Relaxed point defects in TeCd2I2 (I-4m2)

Each is one defect in a periodic cell, named by the atoms that it adds and removes. Nearby atoms may have rearranged, and its site needn't be the most stable one. Unless it was free, the lattice is the bulk crystal's, which may come from another functional.

One Cd vacancy (Cd37I38Te19, charge -2), relaxed in r2SCAN+rVV10:
94
Lattice="-6.7574 -11.2623 -9.5135 6.7574 11.2623 -9.5135 9.0099 -13.5148 0" pbc="T T T"
Te 8.997 -13.134 -18.718
Cd 4.536 -6.816 -17.377
Cd -0.007 -2.048 -17.445
I 6.767 -15.873 -15.664
I 2.266 -6.779 -15.656
I 6.771 -6.691 -15.664
I 2.231 -2.347 -15.671
I 6.791 -11.281 -15.615
I 2.214 2.25 -15.612
I 4.514 -13.555 -12.868
I 0.003 -13.539 -12.854
I 0.045 -9.016 -12.867
I 4.516 -9.008 -12.87
I 8.996 -9.001 -12.887
I 0.02 -4.513 -12.861
I 4.498 -4.513 -12.855
I 8.974 -4.504 -12.866
I 0 -0.016 -12.886
I 4.476 -0.006 -12.873
I 8.952 0.008 -12.863
I 4.474 4.53 -12.873
I 4.505 -18.072 -12.805
Cd 4.489 -11.284 -11.191
Cd 9.01 -11.267 -11.2
Cd 4.484 -6.773 -11.15
Cd 9.025 -6.773 -11.166
Cd -0.017 -2.242 -11.162
Cd 4.527 -2.245 -11.161
Cd 9.076 -2.249 -11.153
Cd 4.516 2.264 -11.19
Cd 4.537 6.775 -11.158
Cd 0.002 -15.802 -11.141
Cd 4.474 -15.791 -11.145
Cd -0.068 -11.274 -11.148
Cd -0.072 -6.766 -11.146
Cd 9.071 2.262 -11.142
Cd 4.284 -20.298 -11.026
Te 2.244 -15.857 -9.461
Te -2.252 -15.771 -9.481
Te 6.751 -15.802 -9.489
Te 2.236 -11.305 -9.52
Te 6.753 -11.274 -9.519
Te -2.313 -11.217 -9.51
Te -2.309 -6.82 -9.503
Te 2.223 -6.773 -9.504
Te 6.758 -6.754 -9.5
Te 11.271 -6.722 -9.498
Te 2.256 -2.263 -9.503
Te 6.784 -2.237 -9.507
Te 11.313 -2.198 -9.511
Te 11.315 2.203 -9.506
Te 2.253 2.259 -9.517
Te 6.767 2.289 -9.518
Te 6.765 6.832 -9.469
Te 2.254 -20.665 -9.208
Cd 2.251 -18.242 -7.926
Cd 2.231 -13.571 -7.85
Cd -2.29 -13.463 -7.868
Cd 6.747 -13.536 -7.85
Cd 2.24 -9.048 -7.853
Cd 11.269 -8.987 -7.857
Cd 11.288 -4.424 -7.851
Cd 6.768 0.032 -7.85
Cd 6.76 -9.02 -7.848
Cd -2.283 -4.589 -7.85
Cd 2.235 -4.523 -7.834
Cd 6.771 -4.488 -7.839
Cd 2.245 0.001 -7.85
Cd 6.771 4.554 -7.846
Cd -2.381 -9.023 -7.716
Cd 11.386 0.002 -7.72
I 4.491 -17.939 -6.147
I -0.018 -13.513 -6.146
I 4.494 -13.499 -6.14
I 9.003 -13.511 -6.136
I 0.024 -9.017 -6.138
I 4.506 -9.026 -6.144
I 9.015 -9.044 -6.139
I -0.011 -4.493 -6.132
I 4.505 -4.518 -6.135
I 9.017 -4.535 -6.133
I 4.502 -0.003 -6.145
I 8.982 -0.013 -6.135
I 4.508 4.469 -6.139
I 6.761 -15.717 -3.307
I 6.71 -11.271 -3.299
I 6.776 -6.818 -3.298
I 2.237 -6.74 -3.342
I 2.232 -2.196 -3.299
I 2.28 2.253 -3.295
Cd 2.254 -4.477 -1.632
Cd 6.975 -13.498 -1.52
Cd 6.976 -9.047 -1.514
Cd 2.024 0.031 -1.51
